Relaxed surfaces of Cu3Ni2Al3 (Pn-3m)

Miller indices refer to the conventional cell with roughly a = 5.8 Å. A slab's termination, or an adsorbate's site, needn't be the most stable one. Unless it was free, the lattice is the bulk crystal's, which may come from another functional.

A (110) slab (12 Al, 12 Cu and 8 Ni atoms), relaxed in RPBE with the first 16 atoms held:
32
Lattice="5.8835 0 0 0 8.3205 0 0 0 20.3804" pbc="T T F"
Al 5.825 0 5.727
Al 3 4.16 5.727
Cu 2.957 0 5.844
Cu 1.471 2.08 5.823
Cu 5.869 4.16 5.844
Cu 1.471 6.24 5.823
Ni 4.413 2.08 5.975
Ni 4.413 6.24 5.975
Ni 1.471 0 7.9
Cu 4.413 0 7.9
Al 0 2.08 7.9
Al 2.942 2.08 7.9
Ni 1.471 4.16 7.9
Cu 4.413 4.16 7.9
Al 0 6.24 7.9
Al 2.942 6.24 7.9
Cu 1.471 2.08 9.949
Ni 4.413 2.08 9.945
Cu 1.471 6.24 9.949
Ni 4.413 6.24 9.945
Al 2.96 0 9.99
Cu 5.87 0 9.989
Cu 2.955 4.16 9.989
Al 5.866 4.16 9.99
Ni 1.55 0 11.975
Ni 1.392 4.16 11.975
Cu 4.375 0 12.091
Al 0.038 2.033 12.097
Al 2.904 2.127 12.097
Cu 4.451 4.16 12.091
Al 2.904 6.194 12.097
Al 0.038 6.287 12.097

A (110) slab with H added as an adsorbate (12 Al, 12 Cu, 1 H and 8 Ni atoms), relaxed in RPBE with the first 16 atoms held:
33
Lattice="5.8835 0 0 0 8.3205 0 0 0 20.3804" pbc="T T F"
Cu 4.378 0 5.807
Al 0.038 2.037 5.764
Al 2.904 2.123 5.764
Cu 4.447 4.16 5.807
Al 2.904 6.197 5.764
Al 0.038 6.284 5.764
Ni 1.546 0 5.902
Ni 1.395 4.16 5.902
Cu 0 0 7.9
Al 2.942 0 7.9
Cu 1.471 2.08 7.9
Ni 4.413 2.08 7.9
Al 0 4.16 7.9
Cu 2.942 4.16 7.9
Cu 1.471 6.24 7.9
Ni 4.413 6.24 7.9
Al 2.931 2.11 9.929
Al 0.016 6.268 9.943
Ni 1.492 0.022 9.956
Cu 4.41 0.025 9.958
Al 0.021 2.09 10.046
Ni 1.478 4.168 10.012
Cu 4.406 4.17 9.961
Al 2.929 6.26 10.002
Ni 4.482 6.245 11.883
Ni 4.294 2.092 11.956
Cu 5.855 4.113 12.032
Al 5.836 0.034 12.115
Cu 1.559 2.091 12.101
Al 3.012 4.249 12.133
Cu 1.397 6.237 12.054
Cu 2.953 8.268 12.07
H 3.057 1.509 12.929

A (110) slab with H added as an adsorbate (12 Al, 12 Cu, 1 H and 8 Ni atoms), relaxed in RPBE with the first 16 atoms held:
33
Lattice="5.8835 0 0 0 8.3205 0 0 0 20.3804" pbc="T T F"
Cu 4.378 0 5.807
Al 0.038 2.037 5.764
Al 2.904 2.123 5.764
Cu 4.447 4.16 5.807
Al 2.904 6.197 5.764
Al 0.038 6.284 5.764
Ni 1.546 0 5.902
Ni 1.395 4.16 5.902
Cu 0 0 7.9
Al 2.942 0 7.9
Cu 1.471 2.08 7.9
Ni 4.413 2.08 7.9
Al 0 4.16 7.9
Cu 2.942 4.16 7.9
Cu 1.471 6.24 7.9
Ni 4.413 6.24 7.9
Al 0.012 2.031 9.922
Al 2.925 2.035 10.038
Ni 1.458 4.106 9.996
Cu 4.402 4.102 9.957
Al 0.012 6.189 9.992
Al 2.925 6.189 9.951
Ni 1.452 8.282 9.996
Cu 4.434 8.278 9.962
Ni 4.534 2.023 11.938
Ni 4.359 6.21 11.888
Cu 5.856 4.193 12.024
Cu 2.952 8.316 12.005
Cu 1.399 2.063 12.08
Al 3.019 4.088 12.139
Cu 1.535 6.204 12.065
Al 5.831 8.209 12.132
H 5.777 1.65 12.993

A (110) slab with H added as an adsorbate (12 Al, 12 Cu, 1 H and 8 Ni atoms), relaxed in RPBE with the first 16 atoms held:
33
Lattice="5.8835 0 0 0 8.3205 0 0 0 20.3804" pbc="T T F"
Al 5.825 0 5.727
Al 3 4.16 5.727
Cu 2.957 0 5.844
Cu 1.471 2.08 5.823
Cu 5.869 4.16 5.844
Cu 1.471 6.24 5.823
Ni 4.413 2.08 5.975
Ni 4.413 6.24 5.975
Ni 1.471 0 7.9
Cu 4.413 0 7.9
Al 0 2.08 7.9
Al 2.942 2.08 7.9
Ni 1.471 4.16 7.9
Cu 4.413 4.16 7.9
Al 0 6.24 7.9
Al 2.942 6.24 7.9
Cu 1.454 2.057 9.946
Cu 1.485 6.19 9.944
Ni 4.418 2.017 9.959
Cu 2.976 4.11 9.997
Al 5.844 4.134 9.983
Ni 4.387 6.238 9.951
Al 2.936 8.298 9.973
Cu 0.024 8.277 10.064
Al 2.909 2.168 12.05
Ni 1.354 4.128 11.964
Al 0.053 1.977 12.11
Cu 4.509 4.125 12.138
Al 2.911 6.072 12.056
Al 0.034 6.271 12.068
Ni 1.642 8.277 12.074
Cu 4.35 8.303 12.121
H 2.853 7.781 13.045

A (110) slab with H added as an adsorbate (12 Al, 12 Cu, 1 H and 8 Ni atoms), relaxed in RPBE with the first 16 atoms held:
33
Lattice="5.8835 0 0 0 8.3205 0 0 0 20.3804" pbc="T T F"
Cu 4.378 0 5.807
Al 0.038 2.037 5.764
Al 2.904 2.123 5.764
Cu 4.447 4.16 5.807
Al 2.904 6.197 5.764
Al 0.038 6.284 5.764
Ni 1.546 0 5.902
Ni 1.395 4.16 5.902
Cu 0 0 7.9
Al 2.942 0 7.9
Cu 1.471 2.08 7.9
Ni 4.413 2.08 7.9
Al 0 4.16 7.9
Cu 2.942 4.16 7.9
Cu 1.471 6.24 7.9
Ni 4.413 6.24 7.9
Ni 1.465 0 9.877
Cu 4.445 0 9.945
Cu 4.374 4.16 9.875
Al 0.003 2.098 10.026
Al 2.929 2.067 10.015
Ni 1.492 4.16 10.014
Al 0.003 6.222 10.026
Al 2.929 6.254 10.015
Cu 2.772 0 11.998
Ni 4.404 1.926 11.986
Cu 5.733 4.16 11.987
Ni 4.404 6.395 11.986
Al 0.183 0 12.094
Cu 1.476 2.209 12.102
Al 3.139 4.16 12.15
Cu 1.476 6.112 12.102
H 4.278 0 12.803
